Relaxed structures from a DFT study of Si substituting for Al at the coincidence interface of Al3Sc(111) with Ru(0001)

They can include metastable forms and reference structures, such as a clean host or a free molecule. Learned potentials proposed many of the starting structures, and made any amorphous part.

A periodic cell (Al53Ru52Sc18Si), relaxed in r2SCAN with the first 25 atoms held:
124
Lattice="8.6688 5.0049 0 -8.6688 5.0049 0 0 0 22.5399" pbc="T T T"
Ru -1.45 5.388 18.533
Ru 0.716 7.213 18.533
Ru -1.947 8.177 18.533
Ru -0.723 2.644 18.589
Ru -3.371 3.463 18.593
Ru 3.981 3.914 18.589
Ru -5.94 4.21 18.589
Ru 1.167 4.574 18.629
Ru 6.015 5.798 18.593
Ru -3.961 6.318 18.629
Ru 3.344 6.512 18.593
Ru 0.113 9.886 18.629
Ru 1.996 1.921 18.665
Al 3.461 2.65 20.705
Al -2.259 2.723 20.696
Al 0.632 2.825 20.705
Al 4.818 5.204 20.696
Al -6.774 5.293 20.705
Al 3.428 7.845 20.696
Al -0.73 5.262 20.84
Al -2.417 7.616 20.84
Al 0.465 7.9 20.84
Sc -3.724 5.145 20.895
Sc 7.648 5.263 20.895
Sc 2.064 5.365 20.895
Al 0.57 1.073 0.64
Al 2.017 3.565 0.64
Al -5.218 6.07 0.644
Al -3.759 3.548 0.667
Sc -0.864 3.551 0.663
Sc 4.879 3.566 0.66
Al -2.3 6.061 0.677
Al 0.565 6.096 0.679
Al 3.474 6.088 0.669
Al 6.325 6.076 0.677
Al -0.897 8.56 0.677
Sc 2.025 8.594 0.659
Al -0.866 1.892 3.032
Sc 2.024 1.889 3.011
Al -5.204 4.391 3.028
Al -2.3 4.382 3.045
Al 0.577 4.385 3.033
Al 3.469 4.387 3.028
Al 6.345 4.382 3.038
Al -3.757 6.89 3.029
Sc -0.867 6.889 3.03
Al 2.023 6.901 3.039
Sc 4.912 6.893 3.026
Al 0.58 9.395 3.024
Al -2.297 2.715 5.407
Al 0.58 2.715 5.401
Al 3.482 2.709 5.396
Al -6.639 5.212 5.392
Sc -3.753 5.209 5.405
Al -0.859 5.191 5.409
Sc 2.038 5.207 5.404
Al 4.928 5.213 5.399
Sc 7.814 5.206 5.386
Al -2.308 7.714 5.387
Al 0.598 7.708 5.384
Al 3.479 7.709 5.4
Al 0.584 1.027 7.721
Al 6.384 6.043 7.721
Al -0.836 8.552 7.742
Al -3.771 3.53 7.767
Al 2.07 3.543 7.771
Sc 4.977 3.537 7.764
Al -5.189 6.014 7.779
Al -2.324 6.021 7.755
Al 0.617 6.008 7.752
Al 3.512 6.01 7.778
Sc 2.017 8.509 7.756
Sc -0.866 3.533 7.862
Sc -0.847 6.856 10.036
Sc 1.945 1.87 10.075
Sc 5.065 6.862 10.101
Al 3.69 4.237 10.23
Al -5.405 4.268 10.212
Al 6.62 4.437 10.194
Al 0.766 4.459 10.234
Al -2.564 4.571 10.214
Al 2.093 6.697 10.18
Al -3.794 6.899 10.249
Al 0.637 9.311 10.26
Si -0.843 2.519 10.456
Ru -1.174 1.065 12.236
Ru 3.523 2.37 12.333
Ru 0.84 3.048 12.328
Ru 2.808 5.1 12.329
Ru -7.06 5.373 12.339
Ru 0.224 5.821 12.322
Ru -2.424 6.515 12.328
Ru -0.519 8.463 12.316
Ru -1.787 3.807 12.41
Ru 5.466 4.281 12.362
Ru -4.346 4.641 12.351
Ru 2.253 7.765 12.38
Ru 4.852 6.941 12.544
Ru -0.67 2.639 14.448
Ru 3.944 3.87 14.44
Ru 1.291 4.597 14.434
Ru -8.65 5.007 14.419
Ru -1.334 5.39 14.428
Ru -4.023 6.206 14.435
Ru 0.658 7.329 14.417
Ru -2.035 8.099 14.416
Ru 1.988 1.925 14.45
Ru -3.34 3.483 14.5
Ru -5.973 4.273 14.45
Ru 6.011 5.754 14.469
Ru 3.284 6.546 14.49
Ru -1.078 1.114 16.519
Ru 3.53 2.336 16.523
Ru 0.868 3.052 16.524
Ru -1.779 3.836 16.518
Ru 5.532 4.244 16.514
Ru -4.442 4.685 16.526
Ru 2.82 4.984 16.522
Ru -7.096 5.396 16.526
Ru 0.192 5.759 16.478
Ru -2.46 6.581 16.473
Ru 4.881 6.924 16.52
Ru 2.22 7.716 16.518
Ru -0.428 8.466 16.468

A periodic cell (Al53Ru52Sc18Si), relaxed in r2SCAN with the first 25 atoms held:
124
Lattice="8.6688 5.0049 0 -8.6688 5.0049 0 0 0 22.5399" pbc="T T T"
Ru -1.45 5.388 18.533
Ru 0.716 7.213 18.533
Ru -1.947 8.177 18.533
Ru -0.723 2.644 18.589
Ru -3.371 3.463 18.593
Ru 3.981 3.914 18.589
Ru -5.94 4.21 18.589
Ru 1.167 4.574 18.629
Ru 6.015 5.798 18.593
Ru -3.961 6.318 18.629
Ru 3.344 6.512 18.593
Ru 0.113 9.886 18.629
Ru 1.996 1.921 18.665
Al 3.461 2.65 20.705
Al -2.259 2.723 20.696
Al 0.632 2.825 20.705
Al 4.818 5.204 20.696
Al -6.774 5.293 20.705
Al 3.428 7.845 20.696
Al -0.73 5.262 20.84
Al -2.417 7.616 20.84
Al 0.465 7.9 20.84
Sc -3.724 5.145 20.895
Sc 7.648 5.263 20.895
Sc 2.064 5.365 20.895
Al 0.552 1.101 0.64
Al 1.998 3.591 0.645
Al -5.236 6.097 0.643
Al -3.779 3.572 0.671
Sc -0.883 3.577 0.661
Sc 4.86 3.594 0.66
Al -2.319 6.088 0.677
Al 0.549 6.121 0.678
Al 3.452 6.115 0.673
Al 6.306 6.102 0.671
Al -0.916 8.586 0.678
Sc 2.004 8.62 0.659
Al -0.894 1.939 3.033
Sc 1.992 1.93 3.013
Al -5.239 4.43 3.033
Al -2.333 4.428 3.038
Al 0.552 4.433 3.034
Al 3.433 4.435 3.044
Al 6.313 4.43 3.039
Al -3.793 6.94 3.029
Sc -0.899 6.938 3.028
Al 1.993 6.942 3.047
Sc 4.884 6.937 3.028
Al 0.548 9.44 3.025
Al -2.341 2.776 5.407
Al 0.549 2.774 5.397
Al 3.435 2.771 5.393
Al -6.68 5.263 5.399
Sc -3.794 5.269 5.399
Al -0.911 5.269 5.374
Al 4.885 5.275 5.399
Sc 7.774 5.277 5.402
Al -2.352 7.784 5.384
Al 0.545 7.78 5.376
Al 3.438 7.767 5.4
Sc 1.97 5.282 5.46
Al -2.397 6.109 7.736
Si 0.571 6.085 7.727
Al -0.9 8.655 7.733
Al 0.535 1.117 7.769
Al -3.816 3.601 7.769
Al 2.034 3.606 7.784
Sc 4.926 3.605 7.755
Sc -0.874 3.705 7.765
Al -5.243 6.058 7.763
Al 3.489 6.072 7.783
Al 6.362 6.156 7.774
Sc 1.942 8.505 7.761
Sc -0.838 6.909 9.956
Sc 2.012 1.929 10.072
Sc 4.904 6.947 10.114
Al -0.859 2.205 10.224
Al -5.481 4.304 10.226
Al 3.684 4.277 10.231
Al 6.564 4.521 10.194
Al -2.528 4.592 10.2
Al 2.012 6.657 10.2
Al -3.764 6.947 10.24
Al 0.548 9.448 10.241
Al 0.6 4.408 10.256
Ru -1.167 1.04 12.332
Ru 3.541 2.355 12.333
Ru 0.841 3.015 12.338
Ru -4.332 4.616 12.337
Ru 2.818 5.085 12.342
Ru -7.048 5.368 12.333
Ru 0.236 5.822 12.298
Ru -2.405 6.498 12.312
Ru -0.507 8.446 12.309
Ru -1.773 3.748 12.377
Ru 5.477 4.251 12.376
Ru 2.288 7.742 12.378
Ru 4.885 6.918 12.562
Ru -0.661 2.631 14.445
Ru 3.946 3.855 14.445
Ru -5.963 4.261 14.443
Ru 1.297 4.583 14.428
Ru -1.325 5.365 14.409
Ru -4.011 6.189 14.428
Ru 0.669 7.319 14.41
Ru -2.019 8.076 14.412
Ru 0.037 9.985 14.425
Ru 2 1.916 14.45
Ru -3.319 3.483 14.49
Ru 6.013 5.734 14.489
Ru 3.294 6.536 14.492
Ru -1.068 1.106 16.521
Ru 3.536 2.327 16.524
Ru 0.873 3.046 16.524
Ru -1.772 3.831 16.517
Ru 5.534 4.228 16.517
Ru -4.437 4.676 16.524
Ru 2.823 4.978 16.523
Ru -7.088 5.388 16.523
Ru 0.196 5.752 16.47
Ru -2.452 6.567 16.469
Ru 4.886 6.923 16.517
Ru 2.224 7.711 16.517
Ru -0.421 8.453 16.47

A periodic cell (Al53Ru52Sc18Si), relaxed in r2SCAN with the first 25 atoms held:
124
Lattice="8.6688 5.0049 0 -8.6688 5.0049 0 0 0 22.5399" pbc="T T T"
Ru -1.45 5.388 18.533
Ru 0.716 7.213 18.533
Ru -1.947 8.177 18.533
Ru -0.723 2.644 18.589
Ru -3.371 3.463 18.593
Ru 3.981 3.914 18.589
Ru -5.94 4.21 18.589
Ru 1.167 4.574 18.629
Ru 6.015 5.798 18.593
Ru -3.961 6.318 18.629
Ru 3.344 6.512 18.593
Ru 0.113 9.886 18.629
Ru 1.996 1.921 18.665
Al 3.461 2.65 20.705
Al -2.259 2.723 20.696
Al 0.632 2.825 20.705
Al 4.818 5.204 20.696
Al -6.774 5.293 20.705
Al 3.428 7.845 20.696
Al -0.73 5.262 20.84
Al -2.417 7.616 20.84
Al 0.465 7.9 20.84
Sc -3.724 5.145 20.895
Sc 7.648 5.263 20.895
Sc 2.064 5.365 20.895
Al 0.546 1.105 0.638
Al 1.994 3.594 0.64
Al -5.239 6.099 0.642
Al -3.785 3.579 0.675
Sc -0.89 3.582 0.66
Sc 4.856 3.597 0.658
Al -2.326 6.092 0.679
Al 0.542 6.126 0.676
Al 3.45 6.122 0.668
Al 6.301 6.108 0.669
Al -0.921 8.59 0.678
Sc 1.999 8.626 0.659
Al -0.907 1.944 3.029
Sc 1.981 1.939 3.008
Al -5.243 4.442 3.035
Al -2.349 4.439 3.05
Al 0.537 4.439 3.027
Al 3.432 4.439 3.026
Al 6.305 4.431 3.039
Al -3.798 6.94 3.032
Sc -0.904 6.943 3.029
Sc 4.875 6.943 3.027
Al 1.986 6.958 3.041
Al 0.538 9.446 3.022
Al -2.361 2.785 5.402
Al 0.53 2.785 5.389
Al 3.417 2.785 5.373
Al -6.703 5.286 5.378
Sc -3.83 5.294 5.45
Al -0.916 5.273 5.389
Sc 1.986 5.277 5.4
Al 4.875 5.279 5.401
Sc 7.76 5.284 5.399
Al -2.358 7.787 5.386
Al 0.55 7.786 5.389
Al 3.427 7.778 5.401
Al 1.989 3.639 7.748
Si -5.266 6.101 7.708
Al 0.561 6.112 7.744
Al -0.899 8.642 7.746
Al 0.488 1.135 7.75
Al -3.829 3.607 7.783
Sc 4.878 3.557 7.752
Sc -0.933 3.652 7.764
Al -2.369 6.11 7.765
Al 3.448 6.087 7.766
Al 6.316 6.136 7.761
Sc 1.986 8.641 7.759
Sc 2.046 1.904 9.986
Sc -0.892 6.94 10.035
Sc 4.881 6.95 10.107
Al -0.853 2.211 10.236
Al 3.65 4.283 10.22
Al 0.594 4.417 10.242
Al -2.571 4.593 10.207
Al 6.546 4.56 10.178
Al 1.972 6.68 10.195
Al 0.52 9.489 10.236
Al -5.525 4.257 10.283
Al -3.752 6.986 10.264
Ru -1.161 1.032 12.331
Ru 3.526 2.352 12.327
Ru 0.855 3.013 12.322
Ru -4.329 4.617 12.344
Ru 2.821 5.089 12.345
Ru -7.049 5.377 12.328
Ru 0.242 5.812 12.316
Ru -2.409 6.49 12.328
Ru -0.488 8.448 12.316
Ru -1.768 3.756 12.372
Ru 5.481 4.235 12.364
Ru 2.288 7.732 12.39
Ru 4.891 6.913 12.557
Ru 1.999 1.915 14.45
Ru -0.657 2.632 14.439
Ru 3.949 3.853 14.44
Ru -5.965 4.262 14.445
Ru 1.299 4.578 14.427
Ru -8.626 4.982 14.428
Ru -1.324 5.36 14.417
Ru -4.015 6.192 14.433
Ru 0.671 7.317 14.417
Ru -2.015 8.076 14.413
Ru -3.316 3.48 14.486
Ru 6.015 5.731 14.486
Ru 3.305 6.535 14.495
Ru -1.068 1.106 16.519
Ru 3.535 2.328 16.524
Ru 0.873 3.045 16.524
Ru -1.771 3.828 16.516
Ru 5.535 4.227 16.517
Ru -4.435 4.674 16.523
Ru 2.825 4.976 16.522
Ru -7.086 5.389 16.524
Ru 0.198 5.749 16.472
Ru -2.451 6.568 16.471
Ru 4.89 6.922 16.518
Ru 2.226 7.71 16.518
Ru -0.419 8.453 16.472

A periodic cell (Al53Ru52Sc18Si), relaxed in r2SCAN with the first 25 atoms held:
124
Lattice="8.6688 5.0049 0 -8.6688 5.0049 0 0 0 22.5399" pbc="T T T"
Ru -1.45 5.388 18.533
Ru 0.716 7.213 18.533
Ru -1.947 8.177 18.533
Ru -0.723 2.644 18.589
Ru -3.371 3.463 18.593
Ru 3.981 3.914 18.589
Ru -5.94 4.21 18.589
Ru 1.167 4.574 18.629
Ru 6.015 5.798 18.593
Ru -3.961 6.318 18.629
Ru 3.344 6.512 18.593
Ru 0.113 9.886 18.629
Ru 1.996 1.921 18.665
Al 3.461 2.65 20.705
Al -2.259 2.723 20.696
Al 0.632 2.825 20.705
Al 4.818 5.204 20.696
Al -6.774 5.293 20.705
Al 3.428 7.845 20.696
Al -0.73 5.262 20.84
Al -2.417 7.616 20.84
Al 0.465 7.9 20.84
Sc -3.724 5.145 20.895
Sc 7.648 5.263 20.895
Sc 2.064 5.365 20.895
Al 0.546 1.092 0.643
Al 1.994 3.582 0.643
Al -5.241 6.088 0.643
Al -3.784 3.566 0.672
Sc -0.889 3.569 0.66
Sc 4.857 3.585 0.661
Al -2.324 6.079 0.679
Al 0.543 6.114 0.678
Al 3.45 6.107 0.673
Al 6.302 6.095 0.672
Al -0.92 8.578 0.679
Sc 1.999 8.613 0.66
Al -0.904 1.922 3.033
Sc 1.986 1.918 3.014
Al -5.244 4.421 3.033
Al -2.342 4.415 3.042
Al 0.542 4.417 3.029
Al 3.435 4.417 3.036
Al 6.309 4.414 3.043
Al -3.796 6.925 3.032
Sc -0.904 6.922 3.03
Al 1.986 6.934 3.043
Sc 4.874 6.923 3.029
Al 0.54 9.426 3.031
Al -2.359 2.757 5.404
Al 0.535 2.757 5.393
Al 3.433 2.753 5.402
Al -6.692 5.249 5.395
Al -0.913 5.247 5.39
Sc 1.983 5.25 5.409
Sc -3.804 5.252 5.41
Al 4.873 5.251 5.405
Sc 7.758 5.261 5.412
Al 3.422 7.75 5.405
Al -2.364 7.766 5.39
Al 0.544 7.758 5.392
Al -0.893 8.626 7.74
Al 0.517 1.105 7.768
Al -3.84 3.578 7.782
Sc -0.933 3.619 7.759
Al 2.007 3.601 7.769
Sc 4.929 3.589 7.792
Al -5.248 6.058 7.77
Al -2.384 6.085 7.758
Al 0.544 6.066 7.763
Al 3.443 6.054 7.776
Al 6.335 6.124 7.776
Sc 1.95 8.553 7.769
Sc -0.957 6.992 10.038
Sc 1.976 1.923 10.068
Sc 4.888 6.867 10.116
Al -0.876 2.199 10.214
Al 3.636 4.239 10.236
Al -5.504 4.278 10.244
Al 0.521 4.432 10.239
Al -2.553 4.546 10.194
Si 6.584 4.584 10.236
Al 1.939 6.677 10.21
Al 0.505 9.484 10.234
Al -3.836 6.855 10.258
Ru -1.157 1.033 12.312
Ru 3.529 2.368 12.335
Ru 0.847 3.036 12.331
Ru 5.501 4.258 12.313
Ru -4.33 4.626 12.336
Ru 2.825 5.101 12.342
Ru -7.053 5.374 12.329
Ru 0.243 5.825 12.318
Ru -2.414 6.48 12.326
Ru -0.483 8.446 12.325
Ru -1.761 3.771 12.379
Ru 2.294 7.745 12.387
Ru 4.883 6.939 12.56
Ru 1.997 1.921 14.449
Ru -0.657 2.633 14.44
Ru 3.957 3.864 14.438
Ru -5.963 4.269 14.447
Ru 1.304 4.588 14.429
Ru -8.631 4.99 14.432
Ru -1.321 5.368 14.418
Ru -4.015 6.199 14.433
Ru 0.675 7.325 14.416
Ru -2.024 8.082 14.409
Ru -3.316 3.491 14.492
Ru 6.014 5.733 14.474
Ru 3.301 6.54 14.495
Ru -1.072 1.109 16.52
Ru 3.537 2.332 16.524
Ru 0.873 3.049 16.523
Ru -1.77 3.832 16.517
Ru 5.536 4.232 16.516
Ru -4.436 4.68 16.524
Ru 2.828 4.978 16.523
Ru -7.087 5.392 16.525
Ru 0.2 5.754 16.473
Ru -2.451 6.572 16.471
Ru 4.891 6.924 16.516
Ru 2.227 7.714 16.519
Ru -0.422 8.456 16.471

A periodic cell (Al53Ru52Sc18Si), relaxed in r2SCAN with the first 25 atoms held:
124
Lattice="8.6688 5.0049 0 -8.6688 5.0049 0 0 0 22.5399" pbc="T T T"
Ru -1.45 5.388 18.533
Ru 0.716 7.213 18.533
Ru -1.947 8.177 18.533
Ru -0.723 2.644 18.589
Ru -3.371 3.463 18.593
Ru 3.981 3.914 18.589
Ru -5.94 4.21 18.589
Ru 1.167 4.574 18.629
Ru 6.015 5.798 18.593
Ru -3.961 6.318 18.629
Ru 3.344 6.512 18.593
Ru 0.113 9.886 18.629
Ru 1.996 1.921 18.665
Al 3.461 2.65 20.705
Al -2.259 2.723 20.696
Al 0.632 2.825 20.705
Al 4.818 5.204 20.696
Al -6.774 5.293 20.705
Al 3.428 7.845 20.696
Al -0.73 5.262 20.84
Al -2.417 7.616 20.84
Al 0.465 7.9 20.84
Sc -3.724 5.145 20.895
Sc 7.648 5.263 20.895
Sc 2.064 5.365 20.895
Al 0.558 1.104 0.64
Al 2.005 3.592 0.643
Al -5.228 6.098 0.646
Al -3.773 3.579 0.674
Sc -0.878 3.582 0.662
Sc 4.868 3.596 0.662
Al -2.316 6.09 0.681
Al 0.552 6.126 0.676
Al 3.461 6.12 0.667
Al 6.313 6.107 0.671
Al -0.91 8.589 0.68
Sc 2.01 8.625 0.661
Al -0.886 1.941 3.029
Sc 2.001 1.938 3.015
Al -5.224 4.441 3.039
Al -2.328 4.438 3.047
Al 0.554 4.437 3.031
Al 3.45 4.434 3.033
Al 6.327 4.433 3.04
Al -3.779 6.935 3.041
Sc -0.886 6.944 3.031
Sc 4.893 6.94 3.024
Al 2.002 6.955 3.04
Al 0.561 9.447 3.032
Al -2.332 2.774 5.385
Al 0.552 2.788 5.401
Al 3.45 2.774 5.396
Al -6.666 5.279 5.4
Al -0.89 5.276 5.391
Sc 2.007 5.279 5.401
Al 4.898 5.278 5.395
Sc 7.784 5.29 5.404
Al -2.334 7.789 5.388
Al 0.573 7.789 5.395
Al 3.447 7.768 5.385
Sc -3.78 5.255 5.455
Si -3.803 3.599 7.717
Al 0.538 1.14 7.772
Al 2.012 3.63 7.762
Sc 4.936 3.622 7.753
Sc -0.979 3.664 7.766
Al -5.218 6.105 7.786
Al -2.343 6.149 7.761
Al 0.581 6.103 7.752
Al 3.468 6.074 7.751
Al 6.356 6.141 7.751
Sc 2.057 8.588 7.764
Al -0.853 8.658 7.755
Sc -0.876 6.972 10.045
Sc 4.891 7.064 10.026
Sc 2.008 1.97 10.074
Al -0.871 2.231 10.234
Al 3.694 4.343 10.217
Al 0.585 4.453 10.233
Al -2.541 4.649 10.218
Al 6.54 4.611 10.186
Al 2.008 6.695 10.184
Al -3.772 7.004 10.246
Al 0.511 9.515 10.238
Al -5.532 4.357 10.281
Ru -1.16 1.041 12.334
Ru 3.534 2.358 12.336
Ru 0.834 3.035 12.329
Ru -4.329 4.605 12.349
Ru 2.801 5.085 12.337
Ru -7.06 5.373 12.338
Ru 0.224 5.812 12.318
Ru -2.427 6.495 12.323
Ru -0.492 8.459 12.323
Ru -1.78 3.753 12.376
Ru 5.485 4.225 12.369
Ru 2.272 7.743 12.383
Ru 4.882 6.909 12.521
Ru 1.993 1.919 14.448
Ru -0.662 2.636 14.445
Ru 3.947 3.857 14.443
Ru -5.97 4.261 14.447
Ru 1.294 4.581 14.432
Ru -1.335 5.361 14.416
Ru -4.02 6.19 14.434
Ru 0.667 7.317 14.416
Ru -2.019 8.075 14.416
Ru 0.035 9.988 14.435
Ru -3.323 3.463 14.481
Ru 6.003 5.736 14.476
Ru 3.303 6.54 14.479
Ru -1.074 1.108 16.518
Ru 3.531 2.328 16.524
Ru 0.871 3.046 16.524
Ru -1.778 3.828 16.516
Ru 5.535 4.23 16.515
Ru -4.436 4.67 16.522
Ru 2.824 4.981 16.519
Ru -7.089 5.39 16.524
Ru 0.193 5.75 16.473
Ru -2.455 6.568 16.471
Ru 4.884 6.919 16.517
Ru 2.226 7.708 16.516
Ru -0.422 8.452 16.473

A periodic cell (Al53Ru52Sc18Si), relaxed in r2SCAN with the first 25 atoms held:
124
Lattice="8.6688 5.0049 0 -8.6688 5.0049 0 0 0 22.5399" pbc="T T T"
Ru -1.45 5.388 18.533
Ru 0.716 7.213 18.533
Ru -1.947 8.177 18.533
Ru -0.723 2.644 18.589
Ru -3.371 3.463 18.593
Ru 3.981 3.914 18.589
Ru -5.94 4.21 18.589
Ru 1.167 4.574 18.629
Ru 6.015 5.798 18.593
Ru -3.961 6.318 18.629
Ru 3.344 6.512 18.593
Ru 0.113 9.886 18.629
Ru 1.996 1.921 18.665
Al 3.461 2.65 20.705
Al -2.259 2.723 20.696
Al 0.632 2.825 20.705
Al 4.818 5.204 20.696
Al -6.774 5.293 20.705
Al 3.428 7.845 20.696
Al -0.73 5.262 20.84
Al -2.417 7.616 20.84
Al 0.465 7.9 20.84
Sc -3.724 5.145 20.895
Sc 7.648 5.263 20.895
Sc 2.064 5.365 20.895
Al 0.605 1.077 0.648
Al 2.06 3.567 0.641
Al -3.715 3.557 0.68
Sc -0.821 3.559 0.665
Sc 4.923 3.573 0.66
Al -5.175 6.076 0.658
Al -2.264 6.067 0.683
Al 0.605 6.106 0.687
Al 3.516 6.095 0.672
Al 6.371 6.083 0.697
Al -0.854 8.571 0.688
Sc 2.066 8.601 0.66
Sc 2.09 1.895 3.022
Al -5.128 4.404 3.042
Al 0.649 4.402 3.03
Al 3.544 4.396 3.031
Al -3.689 6.898 3.042
Sc -0.802 6.899 3.048
Al 0.644 9.406 3.038
Al -0.8 1.907 3.061
Al -2.237 4.394 3.07
Al 6.422 4.394 3.054
Al 2.097 6.924 3.05
Sc 4.988 6.907 3.053
Al 0.673 2.729 5.386
Al 3.583 2.712 5.4
Al -6.539 5.2 5.397
Al -0.766 5.234 5.427
Sc 2.145 5.22 5.397
Al 5.03 5.213 5.396
Sc 7.894 5.217 5.447
Al -2.211 7.721 5.419
Al 0.696 7.731 5.38
Al 3.585 7.733 5.422
Al -2.218 2.738 5.504
Sc -3.652 5.22 5.463
Al 0.696 1.069 7.725
Sc 5.057 3.563 7.731
Al 0.785 6.074 7.72
Al 3.718 6.107 7.718
Sc 2.14 8.539 7.748
Sc -0.603 3.648 7.77
Al 2.236 3.594 7.77
Al -5.093 6.001 7.808
Al -2.204 6.06 7.902
Al 6.545 6.141 7.938
Al -0.726 8.553 7.852
Sc -3.472 3.502 9.156
Sc 1.965 1.921 10.061
Al 1.175 4.567 10.245
Al 3.913 3.929 10.31
Al 8.632 4.991 10.271
Al -3.97 6.229 10.325
Al 3.254 6.65 10.314
Sc 0.513 7.281 10.262
Al -2.146 8.198 10.284
Al -0.839 2.619 10.35
Al -5.963 4.232 10.438
Al -1.478 5.212 10.356
Si 5.883 5.855 10.492
Ru -1.146 1.133 12.326
Ru 3.505 2.333 12.341
Ru 5.496 4.267 12.337
Ru -4.431 4.617 12.348
Ru 2.784 5.028 12.287
Ru -2.455 6.58 12.319
Ru 4.828 7.003 12.298
Ru 0.832 3.078 12.355
Ru -1.865 3.831 12.398
Ru -7.161 5.397 12.355
Ru 0.144 5.717 12.369
Ru 2.178 7.711 12.411
Ru -0.51 8.505 12.355
Ru 1.966 1.929 14.446
Ru -0.704 2.678 14.444
Ru 3.946 3.873 14.426
Ru -6.006 4.26 14.446
Ru 1.292 4.597 14.443
Ru -1.39 5.379 14.449
Ru -4.034 6.189 14.426
Ru 3.309 6.526 14.438
Ru 0.629 7.302 14.439
Ru -2.037 8.112 14.437
Ru -3.384 3.471 14.47
Ru 8.665 5.002 14.455
Ru 5.964 5.788 14.451
Ru -1.102 1.125 16.515
Ru 3.524 2.334 16.518
Ru 0.856 3.056 16.523
Ru -1.815 3.831 16.52
Ru 5.524 4.259 16.515
Ru -4.453 4.674 16.523
Ru 2.823 4.992 16.518
Ru -7.105 5.395 16.523
Ru 0.176 5.746 16.487
Ru -2.476 6.588 16.485
Ru 4.867 6.927 16.508
Ru 2.221 7.693 16.505
Ru -0.432 8.461 16.49

A periodic cell (Al54Ru52Sc18), relaxed in r2SCAN with the first 25 atoms held:
124
Lattice="8.6688 5.0049 0 -8.6688 5.0049 0 0 0 22.5399" pbc="T T T"
Ru -1.45 5.388 18.533
Ru 0.716 7.213 18.533
Ru -1.947 8.177 18.533
Ru -0.723 2.644 18.589
Ru -3.371 3.463 18.593
Ru 3.981 3.914 18.589
Ru -5.94 4.21 18.589
Ru 1.167 4.574 18.629
Ru 6.015 5.798 18.593
Ru -3.961 6.318 18.629
Ru 3.344 6.512 18.593
Ru 0.113 9.886 18.629
Ru 1.996 1.921 18.665
Al 3.461 2.65 20.705
Al -2.259 2.723 20.696
Al 0.632 2.825 20.705
Al 4.818 5.204 20.696
Al -6.774 5.293 20.705
Al 3.428 7.845 20.696
Al -0.73 5.262 20.84
Al -2.417 7.616 20.84
Al 0.465 7.9 20.84
Sc -3.724 5.145 20.895
Sc 7.648 5.263 20.895
Sc 2.064 5.365 20.895
Al 0.613 1.09 0.642
Al 2.067 3.578 0.641
Al -3.707 3.57 0.681
Sc -0.814 3.572 0.663
Sc 4.929 3.586 0.66
Al -5.167 6.089 0.657
Al -2.258 6.08 0.681
Al 0.612 6.118 0.687
Al 3.522 6.108 0.667
Al 6.378 6.097 0.694
Al -0.848 8.581 0.686
Sc 2.074 8.614 0.657
Al -0.788 1.929 3.05
Sc 2.103 1.914 3.017
Al -5.117 4.423 3.043
Al 0.66 4.421 3.028
Al 3.553 4.416 3.028
Al 6.43 4.414 3.049
Al -3.677 6.917 3.043
Sc -0.791 6.92 3.045
Al 2.108 6.942 3.046
Sc 4.996 6.927 3.05
Al 0.658 9.424 3.028
Al -2.228 4.418 3.063
Al 3.603 2.741 5.405
Al 0.695 2.757 5.377
Al -6.519 5.23 5.391
Sc 2.166 5.245 5.395
Sc 7.92 5.238 5.418
Al -0.746 5.264 5.423
Al 5.05 5.25 5.396
Al -2.197 7.749 5.419
Al 0.715 7.754 5.374
Al 3.609 7.759 5.433
Al -2.193 2.775 5.471
Sc -3.633 5.249 5.466
Al 0.706 1.105 7.7
Sc 5.082 3.625 7.742
Al 0.799 6.099 7.707
Al 3.727 6.145 7.738
Sc 2.135 8.576 7.745
Al 2.25 3.619 7.778
Sc -0.593 3.684 7.764
Al -5.082 6.041 7.801
Al 6.564 6.196 7.783
Al -0.716 8.596 7.848
Al -2.189 6.109 7.918
Sc -3.5 3.549 9.072
Sc 1.948 1.915 10.054
Al 1.167 4.561 10.245
Al -0.87 2.608 10.34
Al 3.887 3.895 10.325
Al 8.612 4.986 10.272
Al 5.817 5.783 10.315
Al -3.989 6.191 10.344
Al 3.255 6.666 10.332
Sc 0.513 7.274 10.253
Al -2.153 8.146 10.3
Al -5.974 4.231 10.445
Al -1.487 5.201 10.359
Ru -1.164 1.117 12.328
Ru 3.498 2.317 12.345
Ru 2.785 5.019 12.295
Ru -2.466 6.561 12.329
Ru 4.835 6.977 12.323
Ru 0.824 3.067 12.35
Ru -1.873 3.811 12.399
Ru 5.492 4.24 12.37
Ru -4.439 4.596 12.356
Ru -7.169 5.387 12.355
Ru 0.139 5.707 12.367
Ru 2.174 7.7 12.414
Ru -0.523 8.495 12.351
Ru 1.96 1.922 14.445
Ru -0.706 2.668 14.443
Ru 3.94 3.859 14.432
Ru -6.013 4.253 14.447
Ru 1.288 4.589 14.441
Ru -1.392 5.368 14.447
Ru 5.962 5.776 14.443
Ru -4.04 6.176 14.431
Ru 3.306 6.521 14.44
Ru 0.622 7.294 14.437
Ru -2.042 8.098 14.444
Ru -3.387 3.462 14.477
Ru -0.012 10.001 14.451
Ru -1.105 1.12 16.514
Ru 3.52 2.329 16.521
Ru 0.853 3.051 16.524
Ru -1.815 3.826 16.517
Ru 5.522 4.255 16.515
Ru -4.457 4.667 16.525
Ru 2.819 4.988 16.516
Ru -7.109 5.39 16.524
Ru 0.175 5.742 16.487
Ru -2.478 6.579 16.487
Ru 4.866 6.92 16.508
Ru 2.217 7.689 16.506
Ru -0.433 8.457 16.488
